Relaxed structures: ZnSe/Zn0.3125Cd0.6875S on Zn0.875Cd0.125Se(001)

Each layer is strained to the substrate's lattice, and an alloy is one quasirandom cell.

A superlattice of the two layers (Cd15S24Se24Zn33), relaxed in r2SCAN:
96
Lattice="8.0695 0 0 0 8.0695 0 0 0 33.8636" pbc="T T T"
Zn 4.071 0.017 0.644
Zn 4.07 4.016 0.627
Zn 8.038 4.015 0.65
Zn 8.038 0.016 0.681
Se 2.03 0.022 2.021
Se 2.026 4.012 2.003
Se 6.043 0.006 2.095
Se 6.048 4.029 2.076
Zn 2.026 2.022 3.445
Zn 2.026 6.048 3.405
Zn 6.051 2.022 3.481
Zn 6.051 6.048 3.467
Se 0.02 6.054 4.839
Se 4.022 6.053 4.846
Se 0.014 2.021 4.858
Se 4.028 2.022 4.865
Zn 0.011 4.044 6.254
Zn 4.03 4.043 6.256
Zn 0.011 8.068 6.255
Zn 4.03 8.067 6.257
Se 6.053 4.04 7.646
Se 2.02 0.003 7.665
Se 6.054 0.002 7.652
Se 2.021 4.039 7.659
Zn 2.022 2.026 9.063
Zn 6.048 2.025 9.057
Zn 2.022 6.052 9.061
Zn 6.048 6.052 9.056
Se 0 6.044 10.446
Se 0 2.032 10.453
Se 4.034 2.027 10.471
Se 4.034 6.05 10.465
Zn 0.004 8.069 11.828
Zn 4.027 -0.001 11.865
Zn 0.003 4.043 11.873
Zn 4.027 4.043 11.886
Se 6.071 8.064 13.228
Se 2.009 4.049 13.299
Se 6.056 4.043 13.276
Se 1.993 8.06 13.251
Zn 6.079 1.997 14.638
Zn 1.986 1.998 14.662
Zn 1.984 6.076 14.711
Zn 6.079 6.075 14.668
Se 4.043 1.912 15.985
Se 4.054 6.164 16.035
Se 8.056 2.019 16.091
Se 8.04 6.051 16.141
Zn 4.065 0.028 17.531
Zn 8.04 0.025 17.529
Cd 4.069 4.017 17.526
Zn 8.034 4.01 17.541
S 2.019 0.003 18.72
S 1.899 4.039 18.826
S 6.051 0.102 18.853
S 6.166 3.929 18.957
Cd 2.005 1.991 20.295
Zn 6.076 1.992 20.292
Cd 1.998 6.086 20.293
Cd 6.067 6.077 20.331
S 4.149 2.014 21.659
S 7.96 1.996 21.693
S 4.009 6.049 21.82
S 0.021 6.048 21.853
Cd 0.012 0.043 23.295
Cd 4.009 0.051 23.282
Cd 0.015 3.969 23.298
Cd 4.013 3.977 23.288
S 6.048 0.003 24.763
S 6.047 4.029 24.791
S 2.003 0.119 24.855
S 2.015 3.9 24.884
Zn 1.991 1.991 26.277
Cd 6.078 2.001 26.296
Cd 1.987 6.059 26.273
Cd 6.079 6.066 26.28
S 3.917 1.904 27.617
S 0.115 2.018 27.716
S 4.042 6.164 27.76
S 8.058 6.046 27.857
Zn 0.009 0.04 29.04
Zn 4.033 0.047 29.037
Zn 0.008 3.989 29.053
Cd 4.044 3.987 29.053
S 2.021 0.016 30.279
S 6.056 0.142 30.316
S 6.176 3.898 30.43
S 1.905 4.027 30.391
Cd 6.076 6.086 31.739
Zn 6.082 1.989 31.809
Cd 2 6.091 31.825
Cd 2.005 1.987 31.867
S 4.169 2.01 33.203
S 7.946 1.993 33.252
S 4.063 6.058 33.29
S 8.046 6.066 33.338
